Relaxed crystal structures

Al2VO4 (R-3m), relaxed in r2SCAN+U:
{"group": "R-3m", "cell": {"a": 3.026, "c": 28.323}, "sites": [["V", "3a", 0, 0, 0], ["Al", "6c", 0, 0, 0.2304], ["O", "6c", 0, 0, 0.2906], ["O", "6c", 0, 0, 0.1221]]}

CaMg2VO4 (R-3m), relaxed in r2SCAN+U:
{"group": "R-3m", "cell": {"a": 3.095, "c": 30.521}, "sites": [["V", "3a", 0, 0, 0], ["Ca", "3b", 0, 0, 0.5], ["Mg", "6c", 0, 0, 0.2534], ["O", "6c", 0, 0, 0.1189], ["O", "6c", 0, 0, 0.375]]}

InVO3 (P63mc), relaxed in r2SCAN+U:
{"group": "P6_3mc", "cell": {"a": 3.33, "c": 12.366}, "sites": [["In", "2a", 0, 0, 0], ["V", "2b", "1/3", "2/3", 0.2498], ["O", "2a", 0, 0, 0.2415], ["O", "2b", "1/3", "2/3", 0.0816], ["O", "2b", "1/3", "2/3", 0.41]]}

LiAlV2O4 (P2/m), relaxed in r2SCAN+U:
{"group": "P2/m", "cell": {"a": 4.951, "b": 2.904, "c": 5.174, "beta": 107.39}, "sites": [["V", "1a", 0, 0, 0], ["V", "1e", 0.5, 0.5, 0], ["Li", "1f", 0, 0.5, 0.5], ["Al", "1g", 0.5, 0, 0.5], ["O", "2m", 0.731, 0, 0.2691], ["O", "2n", 0.2723, 0.5, 0.2827]]}

Mg2VO3 (P-3m1), relaxed in r2SCANh:
{"group": "P-3m1", "cell": {"a": 2.97, "c": 7.405}, "sites": [["V", "1a", 0, 0, 0], ["O", "2d", "1/3", "2/3", 0.1768], ["Mg", "2d", "2/3", "1/3", 0.3366], ["O", "1b", 0, 0, 0.5]]}
